Relaxed crystal structures

Nb3SbSe6 (P6322), relaxed in r2SCAN+rVV10:
{"group": "P6_322", "cell": {"a": 6.042, "c": 14.37}, "sites": [["Nb", "2a", 0, 0, 0], ["Nb", "4f", "1/3", "2/3", 1.0016], ["Sb", "2c", "1/3", "2/3", 0.25], ["Se", "12i", 0.3341, 0.0098, 0.1158]]}

W3SbSe5 (Pm), relaxed in r2SCAN+rVV10:
{"group": "Pm", "cell": {"a": 17.323, "b": 3.332, "c": 10.186, "beta": 139.77}, "sites": [["W", "1a", 0, 0, 0], ["W", "1b", 0.159, 0.5, 0.0015], ["W", "1a", 0.3284, 0, -0.0009], ["W", "1b", 0.4899, 0.5, -0.0048], ["W", "1a", 0.6606, 0, -0.014], ["W", "1b", 0.8284, 0.5, -0.0052], ["Sb", "1b", 0.1867, 0.5, 0.3019], ["Se", "1a", 0.33, 0, 0.2492], ["Se", "1b", 0.4972, 0.5, 0.2524], ["Se", "1a", 0.6588, 0, 0.2353], ["Se", "1b", 0.8278, 0.5, 0.2429], ["Se", "1a", -0.005, 0, 0.2458], ["Se", "1b", 0.9372, 0.5, 0.7447], ["Se", "1a", 0.1052, 0, 0.7523], ["Se", "1b", 0.2672, 0.5, 0.7454], ["Sb", "1a", 0.4183, 0, 0.7043], ["Se", "1b", 0.605, 0.5, 0.7373], ["Se", "1a", 0.7737, 0, 0.7457]]}

W3SbSe5 (Cm), relaxed in r2SCAN+rVV10:
{"group": "Cm", "cell": {"a": 13.123, "b": 10.103, "c": 5.834, "beta": 102.62}, "sites": [["W", "2a", 0.5, 0, 0], ["W", "4b", 0.0045, 0.1743, 0.0335], ["W", "2a", 0.0097, 0, 0.514], ["W", "4b", -0.0012, 0.3249, 0.5254], ["Sb", "2a", 0.147, 0, 0.9446], ["Sb", "2a", 0.3575, 0, 0.2707], ["Se", "4b", 0.1313, 0.3355, 0.9131], ["Se", "2a", 0.6176, 0, 0.408], ["Se", "4b", 0.1341, 0.1721, 0.4198], ["Se", "2a", 0.8865, 0, 0.7986], ["Se", "4b", 0.8717, 0.3299, 0.792], ["Se", "4b", 0.8736, 0.1601, 0.2955]]}

Mo3SbSe5 (Cm), relaxed in r2SCAN+rVV10:
{"group": "Cm", "cell": {"a": 13.008, "b": 10.112, "c": 5.842, "beta": 102.3}, "sites": [["Mo", "2a", 0.5, 0, 0], ["Mo", "4b", 0.0022, 0.1735, 0.0307], ["Mo", "2a", 0.0076, 0, 0.5137], ["Mo", "4b", -0.002, 0.3258, 0.5225], ["Sb", "2a", 0.1458, 0, 0.9413], ["Sb", "2a", 0.3559, 0, 0.2691], ["Se", "4b", 0.1305, 0.3346, 0.9091], ["Se", "2a", 0.618, 0, 0.4048], ["Se", "4b", 0.1325, 0.1711, 0.4152], ["Se", "2a", 0.8834, 0, 0.7984], ["Se", "4b", 0.8705, 0.331, 0.7917], ["Se", "4b", 0.8716, 0.1609, 0.2961]]}

W3SbSe5 (Cm), relaxed in r2SCAN+rVV10:
{"group": "Cm", "cell": {"a": 19.533, "b": 3.341, "c": 17.465, "beta": 137.91}, "sites": [["W", "2a", 0, 0, 0], ["W", "2a", 0.503, 0, 0.8273], ["W", "2a", -0.01, 0, 0.6532], ["W", "2a", 0.4772, 0, 0.4791], ["W", "2a", -0.0142, 0, 0.3122], ["W", "2a", 0.4932, 0, 0.1567], ["Sb", "2a", 0.6422, 0, 0.0604], ["Sb", "2a", 0.8392, 0, 0.2995], ["Se", "2a", 0.1243, 0, 0.8684], ["Se", "2a", 0.6126, 0, 0.6956], ["Se", "2a", 0.1012, 0, 0.5244], ["Se", "2a", 0.6156, 0, 0.3709], ["Se", "2a", 0.1215, 0, 0.2123], ["Se", "2a", 0.3801, 0, 0.8393], ["Se", "2a", 0.872, 0, 0.6707], ["Se", "2a", 0.3601, 0, 0.4965], ["Se", "2a", 0.3626, 0, 0.1536], ["Se", "2a", 0.8681, 0, -0.0041]]}

W3SbSe5 (Cm), relaxed in r2SCAN+rVV10:
{"group": "Cm", "cell": {"a": 52.137, "b": 3.322, "c": 17.115, "beta": 157.25}, "sites": [["W", "2a", 0, 0, 0], ["W", "2a", 0.4434, 0, 0.0084], ["W", "2a", 0.8803, 0, -0.018], ["W", "2a", 0.3162, 0, -0.0486], ["W", "2a", 0.7615, 0, -0.0361], ["W", "2a", 0.2096, 0, -0.0281], ["W", "2a", 0.6528, 0, -0.0323], ["W", "2a", 0.0996, 0, -0.0346], ["W", "2a", 0.5469, 0, -0.0235], ["Sb", "2a", 0.5664, 0, 0.2831], ["Sb", "2a", 0.711, 0, 0.6753], ["Sb", "2a", 0.2298, 0, 0.2798], ["Se", "2a", -0.0041, 0, 0.2482], ["Se", "2a", 0.4329, 0, 0.2225], ["Se", "2a", 0.8703, 0, 0.1955], ["Se", "2a", 0.3219, 0, 0.2201], ["Se", "2a", 0.7668, 0, 0.2213], ["Se", "2a", 0.6574, 0, 0.2171], ["Se", "2a", 0.1088, 0, 0.235], ["Se", "2a", 0.408, 0, 0.7653], ["Se", "2a", 0.8488, 0, 0.7502], ["Se", "2a", 0.2856, 0, 0.7224], ["Se", "2a", 0.1686, 0, 0.7182], ["Se", "2a", 0.6153, 0, 0.7209], ["Se", "2a", 0.0586, 0, 0.7127], ["Se", "2a", 0.5057, 0, 0.7208], ["Se", "2a", 0.9531, 0, 0.7306]]}

W3SbSe5 (Cm), relaxed in r2SCAN+rVV10:
{"group": "Cm", "cell": {"a": 17.475, "b": 10.082, "c": 9.84, "beta": 139.38}, "sites": [["W", "2a", 0.5, 0, 0], ["W", "2a", 0.8306, 0, 0.0023], ["W", "2a", 0.1689, 0, 0.007], ["W", "4b", -0.0074, 0.1743, 0.0021], ["W", "4b", 0.3235, 0.1725, -0.0077], ["W", "4b", 0.6629, 0.1715, 0.0046], ["Sb", "2a", 0.1687, 0, 0.2885], ["Sb", "2a", 0.2626, 0, 0.7061], ["Sb", "2a", 0.8446, 0, 0.2988], ["Se", "2a", 0.4845, 0, 0.2351], ["Se", "4b", 0.1625, 0.334, 0.261], ["Se", "4b", 0.4928, 0.3309, 0.2578], ["Se", "4b", 0.831, 0.3337, 0.2599], ["Se", "2a", 0.9512, 0, 0.7682], ["Se", "2a", 0.6126, 0, 0.7572], ["Se", "4b", 0.9421, 0.3333, 0.7429], ["Se", "4b", 0.2713, 0.3366, 0.7389], ["Se", "4b", 0.6057, 0.334, 0.7426]]}

W10Sb3Se17 (Pm), relaxed in r2SCAN+rVV10:
{"group": "Pm", "cell": {"a": 28.925, "b": 3.32, "c": 14.763, "beta": 153.33}, "sites": [["W", "1a", 0, 0, 0], ["W", "1b", 0.1133, 0.5, 0.0162], ["W", "1a", 0.2038, 0, -0.0025], ["W", "1b", 0.2941, 0.5, -0.0226], ["W", "1a", 0.3819, 0, -0.0475], ["W", "1b", 0.4942, 0.5, -0.0313], ["W", "1a", 0.5962, 0, -0.0221], ["W", "1b", 0.6935, 0.5, -0.028], ["W", "1a", 0.7867, 0, -0.0323], ["W", "1b", 0.8917, 0.5, -0.0234], ["Sb", "1b", 0.1642, 0.5, 0.2861], ["Sb", "1b", 0.2957, 0.5, 0.6774], ["Sb", "1a", 0.867, 0, 0.282], ["Se", "1a", 0.2591, 0, 0.2585], ["Se", "1b", 0.3507, 0.5, 0.2406], ["Se", "1a", 0.4405, 0, 0.2197], ["Se", "1b", 0.529, 0.5, 0.1984], ["Se", "1a", 0.6421, 0, 0.2255], ["Se", "1b", 0.7428, 0.5, 0.2268], ["Se", "1b", 0.9345, 0.5, 0.2183], ["Se", "1a", 0.0388, 0, 0.2343], ["Se", "1b", 0.9315, 0.5, 0.766], ["Se", "1a", 0.0263, 0, 0.7594], ["Se", "1b", 0.1179, 0.5, 0.7421], ["Se", "1a", 0.2068, 0, 0.72], ["Se", "1a", 0.4159, 0, 0.7238], ["Se", "1b", 0.5147, 0.5, 0.7268], ["Se", "1a", 0.608, 0, 0.7172], ["Se", "1b", 0.7104, 0.5, 0.7222], ["Se", "1a", 0.8146, 0, 0.7308]]}

Ta3SbSe6 (P6322), relaxed in r2SCAN+rVV10:
{"group": "P6_322", "cell": {"a": 5.998, "c": 14.492}, "sites": [["Ta", "2a", 0, 0, 0], ["Ta", "4f", "1/3", "2/3", 0.0018], ["Sb", "2c", "1/3", "2/3", 0.25], ["Se", "12i", 0.3345, 0.0109, 0.115]]}
